Relaxed structures: P63/mmc Nd(0001) on Fm-3m TaN(100)

5 cells of Nd(0001) on 6 of TaN(100), with [1-100] along [011]; the film is strained by +0.9% and −2.9% in the plane and +1.1% along its normal. The learned potential PET-MAD placed the film on the substrate, for up to three pairs of terminations. DFT then relaxed up to 6 Å on each side of the interface, with the rest of the substrate held and the rest of the film rigid, and the same atoms of each slab alone.

The interface (N36Nd20Ta36), relaxed in r2SCAN+rVV10:
92
Lattice="-6.2063 0 0 -3.1032 -9.3095 0 0 0 36" pbc="T T F"
N -6.484 -6.307 6.556
N -3.381 -6.307 6.556
N -6.484 -3.204 6.556
N -3.381 -3.204 6.556
N -3.381 -0.101 6.556
N -0.277 -0.101 6.556
Ta -8.037 -7.862 6.917
Ta -4.934 -7.862 6.917
Ta -4.934 -4.759 6.917
Ta -1.831 -4.759 6.917
Ta -4.934 -1.655 6.917
Ta -1.831 -1.655 6.917
Ta -6.444 -6.285 8.843
Ta -3.341 -6.285 8.843
Ta -6.444 -3.182 8.843
Ta -3.341 -3.182 8.843
Ta -3.341 -0.079 8.843
Ta -0.238 -0.079 8.843
N -7.995 -7.833 9.094
N -4.892 -7.833 9.094
N -4.892 -4.73 9.094
N -1.789 -4.73 9.094
N -4.892 -1.627 9.094
N -1.789 -1.627 9.094
N -6.507 -6.299 11.098
N -3.404 -6.299 11.098
N -6.507 -3.196 11.098
N -3.404 -3.196 11.098
N -3.404 -0.093 11.098
N -0.301 -0.093 11.098
Ta -8.05 -7.848 11.309
Ta -4.947 -7.848 11.309
Ta -4.947 -4.745 11.309
Ta -1.844 -4.745 11.309
Ta -4.947 -1.641 11.309
Ta -1.844 -1.641 11.309
Ta -6.189 -9.203 13.278
Ta -3.102 -9.195 13.293
Ta -6.199 -6.077 13.281
Ta -3.106 -6.097 13.288
Ta -6.21 -2.979 13.299
Ta -3.101 -2.965 13.276
N -7.749 -7.651 13.54
N -4.654 -4.518 13.55
N -4.663 -7.641 13.567
N -1.566 -4.53 13.556
N -4.667 -1.427 13.586
N -1.551 -1.438 13.633
N -6.277 -9.252 15.55
N -3.163 -6.279 15.518
N -6.283 -5.987 15.523
N -3.134 -9.17 15.591
N -6.239 -3.078 15.584
N -3.169 -3.011 15.555
Ta -7.722 -7.638 15.764
Ta -4.84 -7.637 15.762
Ta -4.618 -4.648 15.76
Ta -1.737 -4.627 15.75
Ta -4.693 -1.485 15.814
Ta -1.6 -1.472 15.822
Ta -3.127 -6.067 17.749
Ta -6.214 -6.184 17.756
Ta -6.322 -2.896 17.794
Ta -3.047 -2.91 17.8
Ta -3.034 -0.013 17.804
Ta -0.118 -0.024 17.798
N -7.788 -7.766 17.909
N -1.542 -4.566 17.945
N -4.694 -4.469 17.898
N -4.639 -7.678 17.973
N -4.684 -1.457 18.135
N -1.582 -1.468 18.358
Nd -4.64 -3.803 20.346
Nd -7.738 -8.469 20.356
Nd -4.631 -7.365 20.483
Nd -7.734 -4.894 20.452
Nd -1.611 -1.481 20.774
Nd -5.62 -1.415 23.53
Nd -2.648 -6.957 23.608
Nd -5.77 -5.179 23.614
Nd -5.728 -8.875 23.719
Nd -2.629 -3.273 23.724
Nd -3.629 -8.905 26.621
Nd -6.732 -7.044 26.621
Nd -3.629 -5.182 26.621
Nd -6.732 -3.32 26.621
Nd -3.629 -1.458 26.621
Nd -5.649 -8.909 29.494
Nd -2.546 -7.047 29.494
Nd -5.649 -5.185 29.494
Nd -2.546 -3.323 29.494
Nd -5.649 -1.461 29.494

The strained slab of P63/mmc Nd(0001) alone (Nd20), relaxed in r2SCAN+rVV10:
20
Lattice="-6.2063 0 0 -3.1032 -9.3095 0 0 0 22.4" pbc="T T F"
Nd -3.792 -9.044 6.883
Nd -6.894 -7.208 6.916
Nd -3.801 -5.326 6.892
Nd -6.875 -3.464 6.881
Nd -3.797 -1.613 6.915
Nd -7.967 -9.041 9.743
Nd -4.851 -7.194 9.738
Nd -7.95 -5.308 9.716
Nd -4.849 -3.471 9.731
Nd -1.742 -1.597 9.723
Nd -3.974 -9.023 12.758
Nd -7.077 -7.161 12.758
Nd -3.974 -5.299 12.758
Nd -7.077 -3.437 12.758
Nd -3.974 -1.575 12.758
Nd -5.994 -9.026 15.632
Nd -2.89 -7.164 15.632
Nd -5.994 -5.302 15.632
Nd -2.89 -3.441 15.632
Nd -5.993 -1.579 15.632
